Relaxed structures: GaN/In0.1875Al0.8125N on GaN(0001)

Each layer is strained to the substrate's lattice, and an alloy is one quasirandom cell.

A superlattice of the two layers (Al20Ga24In4N48), relaxed in r2SCAN:
96
Lattice="6.364 0 0 -3.182 5.5114 0 0 0 30.9338" pbc="T T T"
N 0 1.833 0.6
N 3.182 1.815 0.638
N -1.579 4.587 0.656
N 1.58 4.587 0.656
Ga 1.586 0.914 1.285
Ga 4.778 0.914 1.285
Ga 0 3.657 1.297
Ga 3.182 3.661 1.273
N 1.587 0.914 3.244
N 4.777 0.914 3.244
N 3.182 3.665 3.237
N 0 3.663 3.251
Ga 0 1.829 3.892
Ga 3.182 1.83 3.877
Ga -1.593 4.585 3.877
Ga 1.593 4.585 3.877
N 0 1.832 5.849
N 3.182 1.832 5.839
N -1.591 4.588 5.839
N 1.592 4.588 5.839
Ga 1.593 0.912 6.481
Ga 4.771 0.912 6.481
Ga 0 3.672 6.479
Ga 3.182 3.669 6.478
N 1.593 0.915 8.441
N 4.771 0.915 8.441
N 0 3.675 8.44
N 3.182 3.672 8.438
Ga 0 1.836 9.069
Ga 3.182 1.837 9.078
Ga -1.593 4.59 9.079
Ga 1.593 4.59 9.079
N 0 1.839 11.024
N 3.182 1.842 11.041
N -1.594 4.592 11.041
N 1.594 4.592 11.041
Ga 1.586 0.923 11.665
Ga 4.778 0.923 11.665
Ga 0 3.67 11.667
Ga 3.182 3.675 11.695
N 1.581 0.928 13.621
N 4.783 0.928 13.621
N 0 3.667 13.623
N 3.182 3.677 13.672
Ga 0 1.84 14.296
Ga 3.182 1.815 14.266
Ga -1.57 4.61 14.266
Ga 1.57 4.61 14.266
N 3.182 1.689 16.213
N -1.461 4.675 16.212
N 1.461 4.675 16.212
N 0 1.841 16.292
Al 1.602 0.918 16.862
Al 4.762 0.918 16.862
Al 0 3.691 16.854
In 3.182 3.677 16.857
N 1.596 0.924 18.783
N 4.768 0.924 18.783
N 0 3.683 18.766
N 3.182 3.678 18.976
Al 0 1.849 19.368
Al 3.182 1.832 19.427
Al -1.575 4.601 19.405
Al 1.575 4.601 19.405
N 3.182 1.843 21.322
N 0 1.856 21.276
N -1.579 4.596 21.283
N 1.579 4.596 21.283
Al 1.584 0.91 21.85
Al 4.78 0.91 21.85
Al 0 3.697 21.882
Al 3.182 3.707 21.873
N 1.575 0.782 23.699
N 4.789 0.782 23.699
N 0 3.807 23.779
N 3.182 3.824 23.809
Al -1.572 4.614 24.428
Al 1.572 4.614 24.428
In 0 1.842 24.538
In 3.182 1.826 24.485
N -1.461 4.678 26.362
N 1.461 4.678 26.362
N 3.182 1.695 26.616
N 0 1.837 26.694
Al 0 3.717 27.109
In 3.182 3.721 27.123
Al 1.603 0.889 27.169
Al 4.761 0.889 27.169
N 0 3.691 29.039
N 1.593 0.888 29.074
N 4.771 0.888 29.074
N 3.182 3.671 29.251
Al 0 1.831 29.621
Al 3.182 1.806 29.68
Al -1.577 4.589 29.708
Al 1.577 4.589 29.708
